Relaxed structures: Pca21 CoAsS(010) on F-43m GaP(110)

2 cells of CoAsS(010) on 3 of GaP(110), with [001] along [001]; the film is strained by +4.0% and −1.9% in the plane and −0.1% along its normal. The learned potential PET-MAD placed the film on the substrate, for up to three pairs of terminations. DFT then relaxed up to 6 Å on each side of the interface, with the rest of the substrate held and the rest of the film rigid, and the same atoms of each slab alone.

The interface (32 As, 32 Co, 30 Ga, 30 P and 32 S atoms), relaxed in r2SCAN+rVV10:
156
Lattice="0 5.4344 0 -11.5282 0 0 0 0 53.76" pbc="T T F"
P -7.692 1.202 6.927
P -3.849 1.202 6.927
P -0.006 1.202 6.927
Ga -9.613 2.338 7.527
Ga -5.77 2.338 7.527
Ga -1.927 2.338 7.527
Ga -7.686 0.001 8.977
Ga -3.843 0.001 8.977
Ga -0.001 0.001 8.977
P -9.609 4.078 9.063
P -5.766 4.078 9.063
P -1.923 4.078 9.063
P -7.686 1.336 10.954
P -3.843 1.336 10.954
P -0.001 1.336 10.954
Ga -9.606 2.704 10.991
Ga -5.763 2.704 10.991
Ga -1.92 2.704 10.991
Ga -7.685 0 12.89
Ga -3.843 0 12.89
Ga 0 0 12.89
P -9.607 4.076 12.89
P -5.764 4.076 12.89
P -1.921 4.076 12.89
P -7.685 1.359 14.811
P -3.843 1.359 14.811
P 0 1.359 14.811
Ga -9.607 2.717 14.811
Ga -5.764 2.717 14.811
Ga -1.921 2.717 14.811
Ga -7.685 0 16.733
Ga -3.843 0 16.733
Ga 0 0 16.733
P -9.607 4.076 16.733
P -5.764 4.076 16.733
P -1.921 4.076 16.733
P -7.685 1.359 18.654
P -3.843 1.359 18.654
P 0 1.359 18.654
Ga -9.607 2.717 18.654
Ga -5.764 2.717 18.654
Ga -1.921 2.717 18.654
P -9.543 4.106 20.541
Ga -7.588 5.399 20.549
Ga -3.786 0.037 20.605
P -5.679 4.053 20.611
P -1.881 4.078 20.6
Ga -11.493 5.429 20.552
P -11.401 1.444 22.401
Ga -9.417 2.643 22.356
P -7.568 1.284 22.47
P -3.738 1.421 22.544
Ga -5.737 2.712 22.581
Ga -1.802 2.786 22.592
Ga -11.291 5.362 24.117
P -9.303 4.079 24.182
Ga -3.774 5.228 24.22
P -5.794 4.043 24.52
P -1.62 4.105 24.549
Ga -7.577 0.255 24.617
S -9.323 3.15 26.168
S -10.678 0.478 26.322
S -4.683 0.415 26.448
S -3.465 3.05 26.474
Co -8.503 1.133 26.753
Co -5.5 3.847 26.862
Co -11.399 3.878 26.918
Co -2.776 1.132 27.102
As -6.333 1.789 27.422
As -7.762 4.511 27.444
As -0.58 1.796 27.559
As -2.026 4.465 27.611
As -9.183 1.789 28.961
As -10.675 4.507 29.022
As -4.922 4.486 29.044
As -3.446 1.807 29.129
Co -11.391 1.167 29.724
Co -5.66 1.155 29.711
Co -8.482 3.881 29.676
Co -2.693 3.879 29.78
S -7.82 0.521 30.309
S -6.315 3.223 30.329
S -2.038 0.511 30.377
S -0.521 3.235 30.351
S -10.701 0.523 31.785
S -4.937 0.523 31.785
S -9.181 3.239 31.785
S -3.417 3.239 31.785
Co -8.525 1.163 32.397
Co -2.761 1.163 32.397
Co -11.353 3.884 32.397
Co -5.589 3.884 32.397
As -6.314 1.79 33.117
As -0.55 1.79 33.117
As -7.804 4.506 33.116
As -2.04 4.506 33.116
As -9.197 1.791 34.557
As -3.433 1.791 34.557
As -10.685 4.508 34.558
As -4.921 4.508 34.558
Co -11.41 1.16 35.278
Co -5.646 1.16 35.278
Co -8.472 3.885 35.275
Co -2.708 3.885 35.275
S -7.818 0.523 35.887
S -2.054 0.523 35.887
S -6.301 3.238 35.888
S -0.537 3.238 35.888
S -10.701 0.523 37.33
S -4.937 0.523 37.33
S -9.181 3.239 37.33
S -3.417 3.239 37.33
Co -8.525 1.163 37.942
Co -2.761 1.163 37.942
Co -11.353 3.884 37.942
Co -5.589 3.884 37.942
As -6.314 1.79 38.662
As -0.55 1.79 38.662
As -7.804 4.506 38.661
As -2.04 4.506 38.661
As -9.197 1.791 40.102
As -3.433 1.791 40.102
As -10.685 4.508 40.103
As -4.921 4.508 40.103
Co -11.41 1.16 40.823
Co -5.646 1.16 40.823
Co -8.472 3.885 40.82
Co -2.708 3.885 40.82
S -7.818 0.523 41.432
S -2.054 0.523 41.432
S -6.301 3.238 41.433
S -0.537 3.238 41.433
S -10.685 0.515 42.877
S -4.921 0.515 42.877
S -9.197 3.233 42.874
S -3.433 3.233 42.874
Co -8.547 1.174 43.468
Co -2.783 1.174 43.468
Co -11.335 3.891 43.469
Co -5.571 3.891 43.469
As -6.328 1.81 44.163
As -0.564 1.81 44.163
As -7.79 4.526 44.159
As -2.026 4.526 44.159
As -9.205 1.809 45.726
As -3.441 1.809 45.726
As -10.677 4.527 45.727
As -4.913 4.527 45.727
Co -11.5 1.197 46.236
Co -5.736 1.197 46.236
Co -8.383 3.915 46.234
Co -2.619 3.915 46.234
S -7.744 0.455 46.89
S -1.98 0.455 46.89
S -6.374 3.174 46.894
S -0.61 3.174 46.894

The strained slab of Pca21 CoAsS(010) alone (32 As, 32 Co and 32 S atoms), relaxed in r2SCAN+rVV10:
96
Lattice="0 5.4344 0 -11.5282 0 0 0 0 33.6" pbc="T T F"
S -10.284 0.556 6.497
S -4.52 0.556 6.497
S -8.909 3.274 6.497
S -3.145 3.274 6.497
Co -8.258 1.311 7.161
Co -2.494 1.311 7.161
Co -10.935 4.028 7.161
Co -5.171 4.028 7.161
As -5.97 1.919 7.674
As -0.206 1.919 7.674
As -7.459 4.637 7.674
As -1.695 4.637 7.674
As -8.861 1.957 9.228
As -3.097 1.957 9.228
As -10.333 4.674 9.228
As -4.569 4.674 9.228
Co -11.078 1.319 9.905
Co -5.314 1.319 9.905
Co -8.116 4.037 9.905
Co -2.352 4.037 9.905
S -7.47 0.672 10.525
S -1.706 0.672 10.525
S -5.96 3.389 10.526
S -0.195 3.389 10.526
S -10.358 0.675 11.972
S -4.594 0.675 11.972
S -8.838 3.392 11.972
S -3.074 3.392 11.972
Co -8.182 1.315 12.584
Co -2.418 1.315 12.584
Co -11.01 4.036 12.584
Co -5.246 4.036 12.584
As -5.971 1.943 13.304
As -0.206 1.943 13.304
As -7.461 4.659 13.303
As -1.697 4.659 13.303
As -8.854 1.943 14.744
As -3.09 1.943 14.744
As -10.342 4.66 14.745
As -4.578 4.66 14.745
Co -11.067 1.312 15.465
Co -5.302 1.312 15.465
Co -8.129 4.037 15.462
Co -2.365 4.037 15.462
S -7.475 0.675 16.074
S -1.711 0.675 16.074
S -5.958 3.39 16.075
S -0.194 3.39 16.075
S -10.358 0.675 17.517
S -4.594 0.675 17.517
S -8.838 3.392 17.517
S -3.074 3.392 17.517
Co -8.182 1.315 18.128
Co -2.418 1.315 18.128
Co -11.01 4.036 18.129
Co -5.246 4.036 18.129
As -5.971 1.943 18.849
As -0.206 1.943 18.849
As -7.461 4.659 18.848
As -1.697 4.659 18.848
As -8.854 1.943 20.289
As -3.09 1.943 20.289
As -10.342 4.66 20.29
As -4.578 4.66 20.29
Co -11.067 1.312 21.01
Co -5.302 1.312 21.01
Co -8.129 4.037 21.007
Co -2.365 4.037 21.007
S -7.475 0.675 21.619
S -1.711 0.675 21.619
S -5.958 3.39 21.619
S -0.194 3.39 21.619
S -10.342 0.668 23.063
S -4.578 0.668 23.063
S -8.854 3.385 23.061
S -3.09 3.385 23.061
Co -8.203 1.327 23.655
Co -2.439 1.327 23.655
Co -10.992 4.044 23.656
Co -5.228 4.044 23.656
As -7.447 4.678 24.346
As -1.683 4.678 24.346
As -5.985 1.963 24.35
As -0.221 1.963 24.35
As -8.862 1.962 25.913
As -3.098 1.962 25.913
As -10.334 4.68 25.914
As -4.57 4.68 25.914
Co -11.157 1.35 26.423
Co -5.393 1.35 26.423
Co -8.04 4.067 26.42
Co -2.276 4.067 26.42
S -7.401 0.607 27.077
S -1.637 0.607 27.077
S -6.031 3.326 27.081
S -0.267 3.326 27.081
